Relaxed structures: Fm-3m Au(110) on Pnma PbBi2S4(001)

4 cells of Au(110) on 1 of PbBi2S4(001), with [001] along [010]; the film is strained by +1.1% and −0.7% in the plane and −0.1% along its normal. The learned potential PET-MAD placed the film on the substrate, for up to three pairs of terminations. DFT then relaxed up to 6 Å on each side of the interface, with the rest of the substrate held and the rest of the film rigid, and the same atoms of each slab alone.

The interface (Au32Bi16Pb8S32), relaxed in r2SCAN+rVV10:
88
Lattice="4.0817 0 0 0 11.7526 0 0 0 53.76" pbc="T T F"
S 1.02 11.451 6.927
S 3.063 3.12 7.179
Pb 1.024 8.902 8.132
Bi 3.062 0.795 8.327
S 3.059 6.433 8.64
Bi 1.026 4.331 8.688
S 3.061 9.724 9.887
S 1.018 1.959 10.259
Bi 3.064 6.978 11.299
S 1.022 5.214 11.403
Bi 1.02 10.943 11.718
Pb 3.061 2.912 12.265
S 1.02 8.674 12.958
S 3.061 0.205 13.15
S 3.061 6.081 14.217
S 1.02 2.798 14.408
Pb 3.061 8.789 15.101
Bi 1.02 5.085 15.735
Bi 3.061 1.201 15.899
S 1.02 11.126 15.987
S 1.02 7.811 17.136
S 3.061 3.942 17.494
S 3.061 0.627 18.642
Bi 1.02 10.552 18.731
Bi 3.061 6.668 18.895
Pb 1.02 2.964 19.528
S 3.061 8.954 20.221
S 1.02 5.671 20.413
S 1.02 11.547 21.48
S 3.061 3.078 21.671
Pb 1.02 8.84 22.364
Bi 3.061 0.791 22.998
Bi 1.02 4.675 23.162
S 3.061 6.503 23.25
S 3.061 9.818 24.399
S 1.02 1.934 24.757
S 1.02 5.25 25.905
Bi 3.061 7.077 25.994
Bi 1.02 10.961 26.158
Pb 3.061 2.912 26.791
S 1.02 8.674 27.484
S 3.061 0.205 27.676
S 3.061 6.081 28.743
S 1.02 2.798 28.934
Pb 3.061 8.789 29.628
Bi 1.03 5.099 30.218
Bi 3.095 1.089 30.466
S 1.056 11.122 30.819
S 1.018 7.75 31.509
S 3.046 4.209 32.116
Bi 2.942 6.896 33.232
S 3.126 1.076 33.317
Pb 1.121 3.214 34.008
Bi 1.227 11.05 34.046
S 3.115 9.183 34.702
S 0.973 5.924 34.807
Au 1.901 0.181 36.64
Au 1.968 3.006 36.78
Au 1.994 8.971 36.835
Au 2.043 5.955 36.918
Au 3.984 1.565 38.091
Au 4.047 10.458 38.13
Au 4.014 4.447 38.174
Au 4.06 7.49 38.172
Au 2.002 0.124 39.592
Au 1.988 8.943 39.646
Au 1.987 3.031 39.665
Au 2.028 5.995 39.675
Au 4.042 1.566 41.064
Au 4.055 4.52 41.09
Au 4.051 7.469 41.099
Au 4.035 10.408 41.078
Au 2.002 0.117 42.551
Au 2.002 3.055 42.551
Au 2.002 5.993 42.551
Au 2.002 8.932 42.551
Au 4.041 1.586 43.965
Au 4.041 4.524 43.965
Au 4.041 7.462 43.965
Au 4.041 10.401 43.965
Au 2.001 0.112 45.545
Au 2.001 3.05 45.545
Au 2.001 5.988 45.545
Au 2.001 8.926 45.545
Au 4.045 1.58 46.803
Au 4.045 4.518 46.803
Au 4.045 7.456 46.803
Au 4.045 10.395 46.803

The strained slab of Fm-3m Au(110) alone (Au32), relaxed in r2SCAN+rVV10:
32
Lattice="4.0817 0 0 0 11.7526 0 0 0 23.04" pbc="T T F"
Au 2.016 0.112 6.526
Au 2.018 3.058 6.529
Au 2.017 5.989 6.529
Au 2.016 8.928 6.529
Au 4.057 1.583 7.778
Au 4.056 4.523 7.792
Au 4.056 7.46 7.785
Au 4.057 10.398 7.785
Au 2.014 0.116 9.361
Au 2.011 3.051 9.364
Au 2.012 5.992 9.364
Au 2.014 8.929 9.363
Au 4.055 1.582 10.77
Au 4.053 4.52 10.774
Au 4.056 7.459 10.773
Au 4.056 10.398 10.772
Au 2.015 0.11 12.262
Au 2.015 3.048 12.262
Au 2.015 5.986 12.262
Au 2.015 8.924 12.262
Au 4.054 1.579 13.675
Au 4.054 4.517 13.675
Au 4.054 7.455 13.675
Au 4.054 10.393 13.675
Au 2.015 0.104 15.255
Au 2.015 3.043 15.255
Au 2.015 5.981 15.255
Au 2.015 8.919 15.255
Au 4.058 1.573 16.514
Au 4.058 4.511 16.514
Au 4.058 7.449 16.514
Au 4.058 10.387 16.514
